Relaxed structures: Na2MoF6

Biaxial strain was applied to Na2MoF6 in the (10-10) plane. Positive strain is tensile. Indices refer to the conventional cell of the ordered crystal (P-31m). The atoms and the rest of the lattice relaxed, so that the only stress is the imposed one.

Na2MoF6 (P-31m), spin-polarized, relaxed in PBEsol (VASP):
{"group": "P-31m", "cell": {"a": 5.474, "c": 4.707}, "sites": [["F", "6k", 0, 0.2941, 0.2611], ["Mo", "1b", 0, 0, 0.5], ["Na", "2c", "1/3", "2/3", 0]]}

Na2MoF6 (P-31m), -0.75% biaxial strain in the (10-10) plane, spin-polarized, relaxed in r2SCAN (VASP):
{"group": "C2/m", "cell": {"a": 5.383, "b": 9.5, "c": 4.645, "beta": 90.0}, "sites": [["F", "4i", 0.2025, 0.5, 0.7407], ["F", "8j", 0.1479, 0.1497, 0.7413], ["Mo", "2c", 0, 0, 0.5], ["Na", "4g", 0, 0.3327, 0]]}

Na2MoF6 (P-31m), -0.75% biaxial strain in the (10-10) plane, spin-polarized, relaxed in PBEsol (VASP):
{"group": "C2/m", "cell": {"a": 5.426, "b": 9.55, "c": 4.68, "beta": 90.0}, "sites": [["F", "4i", 0.2027, 0.5, 0.7384], ["F", "8j", 0.1463, 0.147, 0.7393], ["Mo", "2c", 0, 0, 0.5], ["Na", "4g", 0, 0.3333, 0]]}

Na2MoF6 (P-31m), +0.75% biaxial strain in the (10-10) plane, spin-polarized, relaxed in r2SCAN (VASP):
{"group": "C2/m", "cell": {"a": 5.464, "b": 9.325, "c": 4.715, "beta": 90.0}, "sites": [["F", "4i", 0.2069, 0.5, 0.7431], ["F", "8j", 0.1491, 0.1483, 0.7431], ["Mo", "2c", 0, 0, 0.5], ["Na", "4g", 0, 0.3336, 0]]}

Na2MoF6 (P-31m), +1.5% biaxial strain in the (10-10) plane, spin-polarized, relaxed in r2SCAN (VASP) (doubtful):
{"group": "C2/m", "cell": {"a": 5.505, "b": 9.253, "c": 4.75, "beta": 90.0}, "sites": [["F", "4i", 0.2103, 0.5, 0.2571], ["F", "8j", 0.1502, 0.1485, 0.2576], ["Mo", "2c", 0, 0, 0.5], ["Na", "4g", 0, 0.3333, 0]]}

Na2MoF6 (P-31m), +1.5% biaxial strain in the (10-10) plane, spin-polarized, relaxed in PBEsol (VASP):
{"group": "C2/m", "cell": {"a": 5.549, "b": 9.336, "c": 4.786, "beta": 90.0}, "sites": [["F", "4i", 0.2119, 0.5, 0.26], ["F", "8j", 0.1483, 0.1473, 0.2626], ["Mo", "2c", 0, 0, 0.5], ["Na", "4g", 0, 0.3331, 0]]}

Na2MoF6 (P-31m), +1.5% biaxial strain in the (10-10) plane, other dimensions held, spin-polarized, relaxed in r2SCAN (VASP):
{"group": "C2/m", "cell": {"a": 5.505, "b": 9.394, "c": 4.75, "beta": 90.0}, "sites": [["F", "4i", 0.2073, 0.5, 0.2606], ["F", "8j", 0.1468, 0.147, 0.2564], ["Mo", "2c", 0, 0, 0.5], ["Na", "4g", 0, 0.3334, 0]]}

Na2MoF6 (P-31m), +1.5% biaxial strain in the (10-10) plane, other dimensions held, spin-polarized, relaxed in PBEsol (VASP):
{"group": "C2/m", "cell": {"a": 5.549, "b": 9.469, "c": 4.786, "beta": 90.0}, "sites": [["F", "4i", 0.2106, 0.5, 0.2619], ["F", "8j", 0.1462, 0.146, 0.2619], ["Mo", "2c", 0, 0, 0.5], ["Na", "4g", 0, 0.3332, 0]]}
